Relaxed structures: PbTiO3/CaSnO3 on TbScO3(001)

Each layer is strained to the substrate's lattice, and an alloy is one ordered cell. In a superlattice, the layers' middles were held while the interfaces relaxed.

Bulk PbTiO3, strained in its (001) plane, started from a⁻a⁻c⁻ tilts (PbTiO3), relaxed in r2SCAN:
{"group": "C2/c", "cell": {"a": 9.626, "b": 5.583, "c": 5.583, "beta": 125.45}, "sites": [["O", "4e", 0, 0.2275, 0.75], ["O", "8f", 0.2383, 0.4995, 0.7377], ["Pb", "4e", 0, 0.2511, 0.25], ["Ti", "4c", 0.25, 0.25, 0]]}

A superlattice of the two layers (11 Ca, 72 O, 13 Pb, 11 Sn and 13 Ti atoms), relaxed in r2SCAN:
120
Lattice="5.583 0 0 0 5.583 0 0 0 47.2466" pbc="T T T"
Ti 2.746 2.737 0.116
Sn 0.008 5.544 0.073
O 3.971 1.264 0.377
O 4.34 3.98 0.39
Ca 5.536 2.554 1.944
Ca 2.836 5.315 1.942
O 0.531 0.188 2.031
O 2.306 2.934 1.979
O 3.883 1.099 3.543
O 4.476 3.898 3.535
Sn 5.567 0 3.983
Sn 2.801 2.784 3.977
O 1.113 1.665 4.396
O 1.673 4.449 4.379
Ca 2.719 0.267 5.931
O 3.371 2.58 5.944
Ca 0.068 3.06 5.939
O 5.002 5.369 5.945
O 1.112 1.67 7.487
O 1.679 4.462 7.487
Sn 0 0 7.912
Sn 2.792 2.792 7.912
O 3.904 1.121 8.337
O 4.471 3.913 8.337
O 0.571 0.205 9.89
Ca 5.52 2.521 9.89
O 2.221 2.997 9.89
Ca 2.854 5.313 9.89
O 3.904 1.121 11.443
O 4.471 3.913 11.443
Sn 0 0 11.868
Sn 2.792 2.792 11.868
O 1.112 1.67 12.293
O 1.679 4.462 12.293
Ca 2.729 0.27 13.846
O 3.362 2.586 13.846
Ca 0.063 3.062 13.846
O 5.012 5.378 13.846
O 1.111 1.667 15.379
O 1.676 4.464 15.404
Sn 5.575 0.007 15.818
Sn 2.788 2.788 15.815
O 3.895 1.119 16.246
O 4.465 3.917 16.254
O 0.55 0.227 17.789
Ca 5.507 2.544 17.822
O 2.219 2.972 17.781
Ca 2.836 5.302 17.797
O 3.888 1.128 19.374
O 4.429 3.935 19.386
Sn 5.578 0.007 19.757
Sn 2.752 2.776 19.76
O 1.666 4.473 20.049
O 1.026 1.738 20.176
Pb 2.762 0.132 21.824
O 3.204 2.745 21.783
O 5.278 5.412 21.8
Ca 0.008 3.008 21.899
O 1.274 1.453 23.494
O 1.45 4.168 23.539
Ti 5.566 0.143 23.7
Ti 2.835 2.926 23.694
O 4.119 1.284 23.866
O 4.269 4.06 23.877
Pb 2.815 0.222 25.716
O 2.633 2.684 25.675
Pb 0.04 3.013 25.688
O 0.168 5.493 25.673
O 4.176 1.318 27.546
O 4.198 4.118 27.543
Ti 0.018 0.124 27.636
Ti 2.802 2.917 27.634
O 1.418 1.317 27.745
O 1.38 4.109 27.739
Pb 2.803 0.166 29.615
O 2.921 2.719 29.599
Pb 0.012 2.957 29.612
O 5.456 5.509 29.6
O 1.395 1.397 31.467
O 1.397 4.188 31.467
Ti 0 0 31.561
Ti 2.792 2.792 31.561
O 4.186 1.395 31.655
O 4.188 4.186 31.655
O 0.128 0 33.522
Pb 2.799 0.001 33.522
O 2.664 2.791 33.522
Pb 5.575 2.792 33.522
O 4.186 1.395 35.389
O 4.188 4.186 35.389
Ti 0 0 35.483
Ti 2.792 2.792 35.483
O 1.395 1.397 35.576
O 1.397 4.188 35.576
O 5.455 0 37.443
Pb 0.008 2.791 37.443
O 2.919 2.792 37.443
Pb 2.784 5.582 37.443
O 1.378 1.473 39.31
O 1.41 4.267 39.306
Ti 2.798 2.689 39.412
Ti 5.578 5.484 39.39
O 4.195 1.458 39.485
O 4.182 4.253 39.483
O 0.128 0.104 41.368
Pb 0.021 2.58 41.354
O 2.662 2.907 41.362
Pb 2.779 5.358 41.354
O 4.21 1.489 43.209
O 4.172 4.275 43.218
Ti 5.568 5.478 43.308
O 1.377 1.498 43.426
Ti 2.81 2.678 43.366
O 1.409 4.287 43.435
Pb 0.001 2.654 45.238
Pb 2.771 5.411 45.248
O 5.38 0.121 45.278
O 2.986 2.871 45.305
O 1.205 1.665 47.112
O 1.672 4.399 47.111
